Relaxed structures from a DFT study of the reaction Sn* + 2 BF3(g) → [2 B in Sn's place, with 2 F adsorbed]* + SnF4(g) at a top Sn atom (originally bonded to 5 O) on bare rutile SnO2(110)

They can include metastable forms and reference structures, such as a clean host or a free molecule. Learned potentials proposed many of the starting structures, and made any amorphous part.

A slab (B2F2O96Sn47), relaxed in r2SCAN+rVV10 with the first 72 atoms held:
147
Lattice="11.7086 0 0 4.0184 10.9974 0 0 0 32.5" pbc="T T F"
O 7.163 0.916 6
O 9.784 2.749 6
O 12.405 4.582 6
O 3.318 6.415 6
O 5.939 8.248 6
O 8.56 10.081 6
Sn 5.852 0 7.164
Sn 8.473 1.833 7.164
Sn 11.095 3.666 7.164
Sn 13.716 5.498 7.164
Sn 4.628 7.331 7.164
Sn 7.25 9.164 7.164
O 9.682 0.104 7.285
O 4.644 1.728 7.286
O 12.303 1.937 7.285
O 7.265 3.561 7.286
O 3.216 3.77 7.285
O 9.886 5.394 7.286
O 5.837 5.603 7.285
O 12.507 7.226 7.286
O 8.458 7.436 7.285
O 3.42 9.059 7.286
O 11.079 9.269 7.285
O 6.041 10.892 7.286
Sn 11.706 0 7.57
Sn 2.619 1.833 7.57
Sn 5.24 3.666 7.57
Sn 7.861 5.498 7.57
Sn 10.482 7.331 7.57
Sn 13.104 9.164 7.57
O 7.163 0.916 8.616
O 9.784 2.749 8.616
O 12.405 4.582 8.616
O 3.318 6.415 8.616
O 5.939 8.248 8.616
O 8.56 10.08 8.616
O 11.706 0 9.556
O 2.619 1.833 9.556
O 5.24 3.666 9.556
O 7.861 5.499 9.556
O 10.482 7.332 9.556
O 13.103 9.165 9.556
Sn 7.163 0.916 10.634
Sn 9.784 2.749 10.634
Sn 12.405 4.582 10.634
Sn 3.317 6.415 10.634
Sn 5.939 8.248 10.634
Sn 8.56 10.081 10.634
O 9.226 0.756 10.745
O 5.099 1.077 10.744
O 11.847 2.589 10.745
O 7.72 2.91 10.744
O 2.76 4.421 10.745
O 10.341 4.743 10.744
O 5.381 6.254 10.745
O 12.962 6.576 10.744
O 8.002 8.087 10.745
O 3.875 8.409 10.744
O 10.623 9.92 10.745
O 6.496 10.242 10.744
Sn 1.308 0.916 10.898
Sn 3.929 2.749 10.898
Sn 6.551 4.582 10.898
Sn 9.172 6.415 10.898
Sn 11.793 8.248 10.898
Sn 14.414 10.081 10.898
O 11.706 0 12.166
O 2.619 1.833 12.166
O 5.24 3.666 12.166
O 7.861 5.498 12.166
O 10.482 7.331 12.166
O 13.104 9.164 12.166
O 7.175 0.898 12.74
O 9.767 2.716 12.716
O 5.923 8.221 12.719
O 8.599 10.083 12.72
O 12.415 4.596 12.757
O 3.319 6.413 12.763
Sn 5.873 0.006 14.048
Sn 8.454 1.819 14.048
Sn 11.076 3.646 13.973
Sn 7.259 9.165 13.951
O 6.082 10.835 14.05
O 4.692 1.678 14.105
O 12.274 1.993 14.113
O 7.298 3.514 14.125
O 9.94 5.338 14.1
Sn 2.019 5.49 14.052
Sn 4.626 7.323 14.064
O 8.43 7.493 14.127
O 9.651 0.144 14.181
Sn 2.634 1.801 14.202
Sn 5.25 3.655 14.221
O 3.174 3.809 14.165
Sn 7.875 5.5 14.239
O 5.798 5.654 14.174
O 12.555 7.163 14.19
Sn 10.483 7.317 14.237
O 3.443 8.995 14.178
O 11.057 9.31 14.186
Sn 4.031 10.996 14.218
Sn 13.107 9.16 14.252
O 9.76 2.795 15.305
O 5.939 8.346 15.302
O 8.529 10.106 15.319
O 7.148 0.937 15.407
O 12.373 4.509 15.424
O 3.285 6.382 15.439
O 0.099 0.01 16.217
O 2.666 1.72 16.197
O 5.216 3.655 16.244
O 7.919 5.516 16.238
O 10.52 7.257 16.251
O 13.109 9.175 16.329
B 12.749 3.884 16.612
O 11.994 2.832 17.12
O 2.259 4.27 17.149
O 5.435 6.443 17.242
Sn 9.774 2.899 17.298
Sn 5.927 8.384 17.301
Sn 8.548 10.151 17.312
O 9.264 0.914 17.416
Sn 3.489 5.954 17.42
Sn 7.173 0.996 17.501
O 7.671 2.977 17.539
O 10.57 9.996 17.455
O 5.093 1.104 17.582
Sn 3.826 2.752 17.582
Sn 6.523 4.708 17.58
O 7.979 8.202 17.567
Sn 11.69 8.304 17.573
Sn 14.501 10.198 17.593
Sn 1.302 1.019 17.693
O 3.978 8.504 17.703
O 6.542 10.292 17.662
O 10.257 4.669 17.843
Sn 9.176 6.372 17.798
O 13.639 6.814 18.328
O 4.546 4.442 18.505
O 11.579 0.292 18.83
O 2.602 1.925 18.865
O 7.646 5.667 18.881
O 10.533 7.402 18.863
O 13.2 9.041 18.918
B 13.891 7.868 19.189
F 7.259 0.854 19.417
F 2.946 7.734 20.251

A slab (B2F2O96Sn47), relaxed in r2SCAN+rVV10 with the first 72 atoms held:
147
Lattice="11.7086 0 0 4.0184 10.9974 0 0 0 32.5" pbc="T T F"
O 7.163 0.916 6
O 9.784 2.749 6
O 12.405 4.582 6
O 3.318 6.415 6
O 5.939 8.248 6
O 8.56 10.081 6
Sn 5.852 0 7.164
Sn 8.473 1.833 7.164
Sn 11.095 3.666 7.164
Sn 13.716 5.498 7.164
Sn 4.628 7.331 7.164
Sn 7.25 9.164 7.164
O 9.682 0.104 7.285
O 4.644 1.728 7.286
O 12.303 1.937 7.285
O 7.265 3.561 7.286
O 3.216 3.77 7.285
O 9.886 5.394 7.286
O 5.837 5.603 7.285
O 12.507 7.226 7.286
O 8.458 7.436 7.285
O 3.42 9.059 7.286
O 11.079 9.269 7.285
O 6.041 10.892 7.286
Sn 11.706 0 7.57
Sn 2.619 1.833 7.57
Sn 5.24 3.666 7.57
Sn 7.861 5.498 7.57
Sn 10.482 7.331 7.57
Sn 13.104 9.164 7.57
O 7.163 0.916 8.616
O 9.784 2.749 8.616
O 12.405 4.582 8.616
O 3.318 6.415 8.616
O 5.939 8.248 8.616
O 8.56 10.08 8.616
O 11.706 0 9.556
O 2.619 1.833 9.556
O 5.24 3.666 9.556
O 7.861 5.499 9.556
O 10.482 7.332 9.556
O 13.103 9.165 9.556
Sn 7.163 0.916 10.634
Sn 9.784 2.749 10.634
Sn 12.405 4.582 10.634
Sn 3.317 6.415 10.634
Sn 5.939 8.248 10.634
Sn 8.56 10.081 10.634
O 9.226 0.756 10.745
O 5.099 1.077 10.744
O 11.847 2.589 10.745
O 7.72 2.91 10.744
O 2.76 4.421 10.745
O 10.341 4.743 10.744
O 5.381 6.254 10.745
O 12.962 6.576 10.744
O 8.002 8.087 10.745
O 3.875 8.409 10.744
O 10.623 9.92 10.745
O 6.496 10.242 10.744
Sn 1.308 0.916 10.898
Sn 3.929 2.749 10.898
Sn 6.551 4.582 10.898
Sn 9.172 6.415 10.898
Sn 11.793 8.248 10.898
Sn 14.414 10.081 10.898
O 11.706 0 12.166
O 2.619 1.833 12.166
O 5.24 3.666 12.166
O 7.861 5.498 12.166
O 10.482 7.331 12.166
O 13.104 9.164 12.166
O 7.153 0.883 12.722
O 9.789 2.733 12.709
O 5.946 8.239 12.728
O 8.578 10.07 12.742
O 12.412 4.594 12.764
O 3.317 6.414 12.755
Sn 8.464 1.824 13.966
Sn 11.08 3.649 13.998
Sn 4.632 7.328 14.039
Sn 7.272 9.176 14.037
O 4.691 1.68 14.106
O 12.27 1.996 14.113
O 7.302 3.509 14.103
O 9.939 5.334 14.111
Sn 2.019 5.493 14.051
O 8.431 7.487 14.149
O 6.08 10.841 14.079
Sn 9.858 10.982 14.053
O 9.644 0.149 14.158
Sn 2.634 1.806 14.204
Sn 5.251 3.657 14.217
O 3.177 3.814 14.163
Sn 7.872 5.497 14.242
O 5.798 5.652 14.167
O 12.555 7.164 14.185
Sn 10.483 7.321 14.241
O 3.44 8.998 14.169
Sn 13.108 9.16 14.246
O 11.06 9.314 14.186
Sn 4.028 10.996 14.215
O 7.166 0.958 15.312
O 9.739 2.763 15.316
O 5.906 8.334 15.299
O 12.373 4.509 15.436
O 3.283 6.386 15.429
O 8.567 10.116 15.429
O 0.032 0.051 16.212
O 2.658 1.759 16.196
O 5.242 3.647 16.24
O 7.923 5.445 16.242
O 10.53 7.272 16.25
O 13.121 9.18 16.325
B 12.746 3.888 16.628
O 11.987 2.836 17.138
O 2.25 4.284 17.167
O 5.426 6.434 17.227
Sn 7.153 1.028 17.291
Sn 9.786 2.899 17.311
Sn 5.931 8.372 17.295
Sn 3.476 5.975 17.414
O 9.197 0.907 17.544
O 7.956 8.144 17.47
O 10.675 10.079 17.517
O 6.494 10.284 17.54
O 5.165 1.174 17.602
Sn 3.828 2.759 17.583
Sn 6.503 4.712 17.591
Sn 11.694 8.317 17.572
Sn 8.558 10.135 17.556
Sn 14.503 10.175 17.596
Sn 1.31 0.997 17.683
O 7.651 2.939 17.68
O 3.97 8.483 17.702
O 10.235 4.678 17.848
Sn 9.147 6.391 17.798
O 13.62 6.821 18.329
O 4.535 4.451 18.501
O 11.56 0.302 18.819
O 10.521 7.42 18.847
O 2.612 1.904 18.851
O 7.638 5.644 18.891
O 13.203 9.047 18.933
B 13.879 7.864 19.201
F 8.617 10.113 19.47
F 2.931 7.716 20.263

A slab (B2F2O96Sn47), relaxed in r2SCAN+rVV10 with the first 72 atoms held:
147
Lattice="11.7086 0 0 4.0184 10.9974 0 0 0 32.5" pbc="T T F"
O 7.163 0.916 6
O 9.784 2.749 6
O 12.405 4.582 6
O 3.318 6.415 6
O 5.939 8.248 6
O 8.56 10.081 6
Sn 5.852 0 7.164
Sn 8.473 1.833 7.164
Sn 11.095 3.666 7.164
Sn 13.716 5.498 7.164
Sn 4.628 7.331 7.164
Sn 7.25 9.164 7.164
O 9.682 0.104 7.285
O 4.644 1.728 7.286
O 12.303 1.937 7.285
O 7.265 3.561 7.286
O 3.216 3.77 7.285
O 9.886 5.394 7.286
O 5.837 5.603 7.285
O 12.507 7.226 7.286
O 8.458 7.436 7.285
O 3.42 9.059 7.286
O 11.079 9.269 7.285
O 6.041 10.892 7.286
Sn 11.706 0 7.57
Sn 2.619 1.833 7.57
Sn 5.24 3.666 7.57
Sn 7.861 5.498 7.57
Sn 10.482 7.331 7.57
Sn 13.104 9.164 7.57
O 7.163 0.916 8.616
O 9.784 2.749 8.616
O 12.405 4.582 8.616
O 3.318 6.415 8.616
O 5.939 8.248 8.616
O 8.56 10.08 8.616
O 11.706 0 9.556
O 2.619 1.833 9.556
O 5.24 3.666 9.556
O 7.861 5.499 9.556
O 10.482 7.332 9.556
O 13.103 9.165 9.556
Sn 7.163 0.916 10.634
Sn 9.784 2.749 10.634
Sn 12.405 4.582 10.634
Sn 3.317 6.415 10.634
Sn 5.939 8.248 10.634
Sn 8.56 10.081 10.634
O 9.226 0.756 10.745
O 5.099 1.077 10.744
O 11.847 2.589 10.745
O 7.72 2.91 10.744
O 2.76 4.421 10.745
O 10.341 4.743 10.744
O 5.381 6.254 10.745
O 12.962 6.576 10.744
O 8.002 8.087 10.745
O 3.875 8.409 10.744
O 10.623 9.92 10.745
O 6.496 10.242 10.744
Sn 1.308 0.916 10.898
Sn 3.929 2.749 10.898
Sn 6.551 4.582 10.898
Sn 9.172 6.415 10.898
Sn 11.793 8.248 10.898
Sn 14.414 10.081 10.898
O 11.706 0 12.166
O 2.619 1.833 12.166
O 5.24 3.666 12.166
O 7.861 5.498 12.166
O 10.482 7.331 12.166
O 13.104 9.164 12.166
O 7.155 0.876 12.724
O 9.783 2.749 12.704
O 5.964 8.216 12.729
O 8.586 10.065 12.743
O 12.42 4.585 12.763
O 3.315 6.402 12.758
Sn 8.468 1.819 13.965
Sn 11.086 3.648 13.989
Sn 4.635 7.32 14.038
Sn 7.268 9.177 14.027
O 9.655 0.155 14.133
O 4.693 1.676 14.097
O 12.266 1.982 14.142
O 7.301 3.503 14.088
O 9.953 5.351 14.143
Sn 2.019 5.49 14.063
O 3.462 8.991 14.098
O 6.076 10.836 14.068
Sn 9.863 10.983 14.062
Sn 2.635 1.797 14.204
Sn 5.251 3.649 14.223
O 3.179 3.807 14.178
Sn 7.874 5.486 14.216
O 5.801 5.644 14.165
O 12.535 7.151 14.19
O 8.432 7.485 14.182
Sn 13.128 9.155 14.215
O 11.062 9.313 14.196
Sn 4.027 10.979 14.244
Sn 10.482 7.336 14.265
O 7.169 0.971 15.324
O 9.738 2.784 15.296
O 5.902 8.348 15.305
O 12.377 4.492 15.433
O 3.273 6.406 15.428
O 8.542 10.126 15.419
O 2.681 1.702 16.198
O 7.935 5.399 16.209
O 13.236 9.159 16.22
O 5.263 3.602 16.253
O 10.521 7.358 16.335
O 4.06 10.936 16.262
B 12.773 3.856 16.612
O 12.001 2.809 17.132
O 2.283 4.257 17.128
O 5.457 6.379 17.102
Sn 7.184 1.018 17.314
Sn 9.799 2.895 17.284
Sn 5.956 8.293 17.298
Sn 3.426 6.13 17.444
O 10.637 10.061 17.401
O 9.241 0.955 17.513
O 8.025 8.114 17.472
Sn 11.861 8.446 17.54
Sn 8.558 10.158 17.528
O 5.183 1.184 17.645
Sn 3.814 2.793 17.581
Sn 6.488 4.696 17.59
Sn 9.15 6.353 17.642
O 6.496 10.2 17.592
Sn 1.32 0.95 17.67
O 7.659 2.953 17.702
Sn 14.494 10.098 17.737
O 10.284 4.697 17.757
O 3.945 8.264 17.781
O 13.184 6.658 18.017
O 4.496 4.526 18.497
O 2.63 1.866 18.835
O 7.689 5.664 18.837
O 11.029 7.025 18.838
O 13.009 9.406 18.831
O 11.644 0.224 18.865
B 12.171 6.234 18.883
F 8.743 9.981 19.432
F 12.348 5.244 19.723

A slab (B2F2O96Sn47), relaxed in r2SCAN+rVV10 with the first 72 atoms held:
147
Lattice="11.7086 0 0 4.0184 10.9974 0 0 0 32.5" pbc="T T F"
O 7.163 0.916 6
O 9.784 2.749 6
O 12.405 4.582 6
O 3.318 6.415 6
O 5.939 8.248 6
O 8.56 10.081 6
Sn 5.852 0 7.164
Sn 8.473 1.833 7.164
Sn 11.095 3.666 7.164
Sn 13.716 5.498 7.164
Sn 4.628 7.331 7.164
Sn 7.25 9.164 7.164
O 9.682 0.104 7.285
O 4.644 1.728 7.286
O 12.303 1.937 7.285
O 7.265 3.561 7.286
O 3.216 3.77 7.285
O 9.886 5.394 7.286
O 5.837 5.603 7.285
O 12.507 7.226 7.286
O 8.458 7.436 7.285
O 3.42 9.059 7.286
O 11.079 9.269 7.285
O 6.041 10.892 7.286
Sn 11.706 0 7.57
Sn 2.619 1.833 7.57
Sn 5.24 3.666 7.57
Sn 7.861 5.498 7.57
Sn 10.482 7.331 7.57
Sn 13.104 9.164 7.57
O 7.163 0.916 8.616
O 9.784 2.749 8.616
O 12.405 4.582 8.616
O 3.318 6.415 8.616
O 5.939 8.248 8.616
O 8.56 10.08 8.616
O 11.706 0 9.556
O 2.619 1.833 9.556
O 5.24 3.666 9.556
O 7.861 5.499 9.556
O 10.482 7.332 9.556
O 13.103 9.165 9.556
Sn 7.163 0.916 10.634
Sn 9.784 2.749 10.634
Sn 12.405 4.582 10.634
Sn 3.317 6.415 10.634
Sn 5.939 8.248 10.634
Sn 8.56 10.081 10.634
O 9.226 0.756 10.745
O 5.099 1.077 10.744
O 11.847 2.589 10.745
O 7.72 2.91 10.744
O 2.76 4.421 10.745
O 10.341 4.743 10.744
O 5.381 6.254 10.745
O 12.962 6.576 10.744
O 8.002 8.087 10.745
O 3.875 8.409 10.744
O 10.623 9.92 10.745
O 6.496 10.242 10.744
Sn 1.308 0.916 10.898
Sn 3.929 2.749 10.898
Sn 6.551 4.582 10.898
Sn 9.172 6.415 10.898
Sn 11.793 8.248 10.898
Sn 14.414 10.081 10.898
O 11.706 0 12.166
O 2.619 1.833 12.166
O 5.24 3.666 12.166
O 7.861 5.498 12.166
O 10.482 7.331 12.166
O 13.104 9.164 12.166
O 7.154 0.93 12.717
O 9.802 2.747 12.723
O 3.314 6.397 12.723
O 5.928 8.261 12.717
O 8.552 10.091 12.719
O 12.418 4.563 12.764
Sn 5.854 0.003 13.99
Sn 8.478 1.83 13.99
Sn 11.092 3.668 14.026
Sn 13.714 5.502 14.026
Sn 4.629 7.326 13.99
Sn 7.245 9.164 13.99
O 9.641 0.151 14.123
O 7.316 3.505 14.118
O 9.935 5.349 14.134
O 5.807 5.658 14.123
O 12.532 7.165 14.134
O 8.406 7.489 14.098
O 3.454 8.992 14.118
O 11.047 9.336 14.098
O 4.675 1.674 14.162
O 12.281 2.002 14.201
Sn 5.251 3.669 14.231
O 3.163 3.813 14.201
Sn 7.869 5.496 14.24
Sn 10.464 7.358 14.216
Sn 13.104 9.157 14.24
O 6.08 10.845 14.162
Sn 15.718 10.989 14.231
Sn 2.623 1.827 14.286
O 7.167 0.911 15.33
O 9.808 2.717 15.322
O 3.339 6.381 15.322
O 5.943 8.242 15.33
O 8.575 10.059 15.321
O 12.36 4.647 15.46
O 5.326 3.664 16.233
O 7.902 5.504 16.248
O 10.401 7.448 16.214
O 13.085 9.127 16.248
O 3.988 10.916 16.233
O 2.647 1.792 16.359
B 11.958 5.222 16.68
O 10.712 4.829 17.194
O 12.755 6.258 17.194
Sn 7.205 0.914 17.324
Sn 9.947 2.702 17.31
Sn 3.304 6.245 17.31
Sn 5.926 8.206 17.324
Sn 8.605 10.015 17.308
O 7.918 2.841 17.506
O 3.872 8.199 17.505
O 9.213 0.711 17.626
Sn 1.229 0.842 17.639
O 5.136 0.988 17.572
Sn 4.026 2.798 17.639
O 5.427 6.251 17.627
O 7.959 8.094 17.625
O 10.632 9.963 17.625
O 6.566 10.175 17.572
Sn 6.666 4.547 17.714
Sn 9.247 6.379 17.661
Sn 11.801 8.166 17.661
Sn 14.408 9.96 17.714
O 11.785 2.476 17.809
O 2.888 4.442 17.81
O 5.477 3.437 18.842
O 8.104 5.305 18.848
O 13.202 8.869 18.848
O 4.15 10.696 18.842
O 10.479 7.337 18.855
O 2.645 1.795 18.954
B 2.273 2.328 20.156
F 1.171 1.922 20.748
F 3.032 3.224 20.748

A slab (B2F2O96Sn47), relaxed in r2SCAN+rVV10 with the first 72 atoms held:
147
Lattice="11.7086 0 0 4.0184 10.9974 0 0 0 32.5" pbc="T T F"
O 7.163 0.916 6
O 9.784 2.749 6
O 12.405 4.582 6
O 3.318 6.415 6
O 5.939 8.248 6
O 8.56 10.081 6
Sn 5.852 0 7.164
Sn 8.473 1.833 7.164
Sn 11.095 3.666 7.164
Sn 13.716 5.498 7.164
Sn 4.628 7.331 7.164
Sn 7.25 9.164 7.164
O 9.682 0.104 7.285
O 4.644 1.728 7.286
O 12.303 1.937 7.285
O 7.265 3.561 7.286
O 3.216 3.77 7.285
O 9.886 5.394 7.286
O 5.837 5.603 7.285
O 12.507 7.226 7.286
O 8.458 7.436 7.285
O 3.42 9.059 7.286
O 11.079 9.269 7.285
O 6.041 10.892 7.286
Sn 11.706 0 7.57
Sn 2.619 1.833 7.57
Sn 5.24 3.666 7.57
Sn 7.861 5.498 7.57
Sn 10.482 7.331 7.57
Sn 13.104 9.164 7.57
O 7.163 0.916 8.616
O 9.784 2.749 8.616
O 12.405 4.582 8.616
O 3.318 6.415 8.616
O 5.939 8.248 8.616
O 8.56 10.08 8.616
O 11.706 0 9.556
O 2.619 1.833 9.556
O 5.24 3.666 9.556
O 7.861 5.499 9.556
O 10.482 7.332 9.556
O 13.103 9.165 9.556
Sn 7.163 0.916 10.634
Sn 9.784 2.749 10.634
Sn 12.405 4.582 10.634
Sn 3.317 6.415 10.634
Sn 5.939 8.248 10.634
Sn 8.56 10.081 10.634
O 9.226 0.756 10.745
O 5.099 1.077 10.744
O 11.847 2.589 10.745
O 7.72 2.91 10.744
O 2.76 4.421 10.745
O 10.341 4.743 10.744
O 5.381 6.254 10.745
O 12.962 6.576 10.744
O 8.002 8.087 10.745
O 3.875 8.409 10.744
O 10.623 9.92 10.745
O 6.496 10.242 10.744
Sn 1.308 0.916 10.898
Sn 3.929 2.749 10.898
Sn 6.551 4.582 10.898
Sn 9.172 6.415 10.898
Sn 11.793 8.248 10.898
Sn 14.414 10.081 10.898
O 11.706 0 12.166
O 2.619 1.833 12.166
O 5.24 3.666 12.166
O 7.861 5.498 12.166
O 10.482 7.331 12.166
O 13.104 9.164 12.166
O 7.159 0.926 12.714
O 9.789 2.76 12.724
O 3.319 6.4 12.734
O 5.936 8.233 12.712
O 8.561 10.088 12.715
O 12.421 4.562 12.771
Sn 5.855 0.002 13.988
Sn 8.482 1.826 13.983
Sn 11.088 3.664 14.035
Sn 13.715 5.505 14.03
Sn 4.632 7.317 14.007
Sn 7.247 9.17 13.977
O 9.649 0.153 14.134
O 4.681 1.675 14.147
O 7.303 3.498 14.138
O 9.943 5.35 14.118
O 12.536 7.166 14.135
O 8.411 7.49 14.111
O 3.457 8.987 14.132
O 11.049 9.335 14.102
O 6.081 10.843 14.116
Sn 2.61 1.831 14.24
O 12.259 2 14.163
Sn 5.247 3.655 14.248
O 3.176 3.827 14.191
Sn 7.877 5.492 14.226
O 5.804 5.639 14.164
Sn 10.469 7.357 14.217
Sn 13.108 9.158 14.24
Sn 4.02 10.985 14.264
O 7.176 0.906 15.318
O 9.775 2.737 15.337
O 5.946 8.27 15.296
O 8.578 10.075 15.329
O 3.319 6.371 15.36
O 12.365 4.64 15.476
O 2.594 1.833 16.245
O 7.961 5.451 16.226
O 10.443 7.416 16.216
O 5.29 3.579 16.303
O 13.096 9.129 16.25
O 4.024 10.936 16.272
B 11.962 5.208 16.696
O 10.707 4.842 17.202
O 12.799 6.207 17.24
Sn 7.245 0.861 17.3
Sn 9.91 2.727 17.328
O 5.46 6.26 17.317
Sn 5.965 8.219 17.283
Sn 8.597 10.035 17.325
Sn 3.306 6.341 17.362
O 3.928 8.247 17.526
O 6.568 10.157 17.538
O 9.223 0.727 17.62
O 5.22 1.005 17.597
Sn 3.924 2.629 17.599
O 7.834 2.83 17.585
Sn 6.634 4.586 17.631
O 7.993 8.087 17.595
O 10.628 9.935 17.618
Sn 9.252 6.38 17.667
Sn 11.814 8.156 17.666
Sn 14.444 9.983 17.712
Sn 1.254 0.895 17.789
O 11.743 2.505 17.812
O 3.097 4.517 18.124
O 2.75 1.665 18.846
O 8.028 5.335 18.821
O 13.242 8.845 18.823
O 5.198 3.813 18.931
O 10.499 7.315 18.86
O 4.111 10.732 18.903
B 4.008 4.579 19.383
F 4.162 6.005 19.536
F 3.441 4.044 20.467

A slab (B2F2O96Sn47), relaxed in r2SCAN+rVV10 with the first 72 atoms held:
147
Lattice="11.7086 0 0 4.0184 10.9974 0 0 0 32.5" pbc="T T F"
O 7.163 0.916 6
O 9.784 2.749 6
O 12.405 4.582 6
O 3.318 6.415 6
O 5.939 8.248 6
O 8.56 10.081 6
Sn 5.852 0 7.164
Sn 8.473 1.833 7.164
Sn 11.095 3.666 7.164
Sn 13.716 5.498 7.164
Sn 4.628 7.331 7.164
Sn 7.25 9.164 7.164
O 9.682 0.104 7.285
O 4.644 1.728 7.286
O 12.303 1.937 7.285
O 7.265 3.561 7.286
O 3.216 3.77 7.285
O 9.886 5.394 7.286
O 5.837 5.603 7.285
O 12.507 7.226 7.286
O 8.458 7.436 7.285
O 3.42 9.059 7.286
O 11.079 9.269 7.285
O 6.041 10.892 7.286
Sn 11.706 0 7.57
Sn 2.619 1.833 7.57
Sn 5.24 3.666 7.57
Sn 7.861 5.498 7.57
Sn 10.482 7.331 7.57
Sn 13.104 9.164 7.57
O 7.163 0.916 8.616
O 9.784 2.749 8.616
O 12.405 4.582 8.616
O 3.318 6.415 8.616
O 5.939 8.248 8.616
O 8.56 10.08 8.616
O 11.706 0 9.556
O 2.619 1.833 9.556
O 5.24 3.666 9.556
O 7.861 5.499 9.556
O 10.482 7.332 9.556
O 13.103 9.165 9.556
Sn 7.163 0.916 10.634
Sn 9.784 2.749 10.634
Sn 12.405 4.582 10.634
Sn 3.317 6.415 10.634
Sn 5.939 8.248 10.634
Sn 8.56 10.081 10.634
O 9.226 0.756 10.745
O 5.099 1.077 10.744
O 11.847 2.589 10.745
O 7.72 2.91 10.744
O 2.76 4.421 10.745
O 10.341 4.743 10.744
O 5.381 6.254 10.745
O 12.962 6.576 10.744
O 8.002 8.087 10.745
O 3.875 8.409 10.744
O 10.623 9.92 10.745
O 6.496 10.242 10.744
Sn 1.308 0.916 10.898
Sn 3.929 2.749 10.898
Sn 6.551 4.582 10.898
Sn 9.172 6.415 10.898
Sn 11.793 8.248 10.898
Sn 14.414 10.081 10.898
O 11.706 0 12.166
O 2.619 1.833 12.166
O 5.24 3.666 12.166
O 7.861 5.498 12.166
O 10.482 7.331 12.166
O 13.104 9.164 12.166
O 7.164 0.916 12.714
O 9.791 2.762 12.722
O 3.293 6.432 12.745
O 5.905 8.26 12.717
O 8.56 10.086 12.716
O 12.395 4.621 12.78
Sn 5.847 0.009 13.986
Sn 8.467 1.848 13.98
Sn 11.094 3.664 14.029
Sn 4.613 7.334 14.026
Sn 7.244 9.163 13.974
O 9.638 0.17 14.117
O 4.691 1.682 14.111
O 12.277 2.004 14.102
O 7.297 3.515 14.144
O 3.165 3.823 14.13
Sn 13.72 5.511 14.066
O 5.788 5.664 14.119
O 8.409 7.492 14.08
O 11.038 9.333 14.13
O 6.075 10.836 14.116
Sn 11.706 0.019 14.214
Sn 2.633 1.822 14.219
Sn 5.23 3.681 14.243
O 9.933 5.339 14.183
O 12.533 7.187 14.203
Sn 10.46 7.338 14.233
O 3.434 9.018 14.197
Sn 13.088 9.188 14.24
Sn 7.85 5.509 14.264
O 7.16 0.925 15.32
O 9.774 2.737 15.331
O 5.963 8.251 15.309
O 8.561 10.092 15.331
O 3.323 6.401 15.388
O 12.455 4.48 15.474
O 11.698 0.124 16.211
O 2.671 1.782 16.221
O 10.34 7.426 16.229
O 5.195 3.68 16.253
O 7.799 5.551 16.272
O 12.992 9.359 16.295
B 12.832 3.936 16.71
F 12.908 6.746 17.026
O 12.054 2.882 17.223
Sn 7.134 1.02 17.3
Sn 9.802 2.883 17.319
O 2.332 4.387 17.284
Sn 5.917 8.266 17.296
Sn 8.516 10.139 17.323
Sn 3.204 6.409 17.419
O 3.894 8.476 17.391
O 5.252 6.363 17.531
Sn 11.657 8.302 17.542
O 9.187 0.897 17.615
O 5.108 1.08 17.596
O 7.692 2.925 17.601
O 7.952 8.198 17.629
O 6.478 10.229 17.569
Sn 14.452 10.173 17.566
Sn 1.301 0.999 17.673
Sn 3.847 2.807 17.672
Sn 6.467 4.66 17.711
O 10.588 10.067 17.661
O 10.242 4.687 17.756
Sn 9.144 6.379 17.784
O 11.601 0.177 18.812
O 5.014 3.88 18.829
O 10.514 7.393 18.843
O 13.241 8.894 18.831
O 2.619 1.83 18.866
O 7.677 5.66 18.908
O 2.682 6.78 19.289
B 13.813 7.923 19.699
F 13.754 8.203 20.987
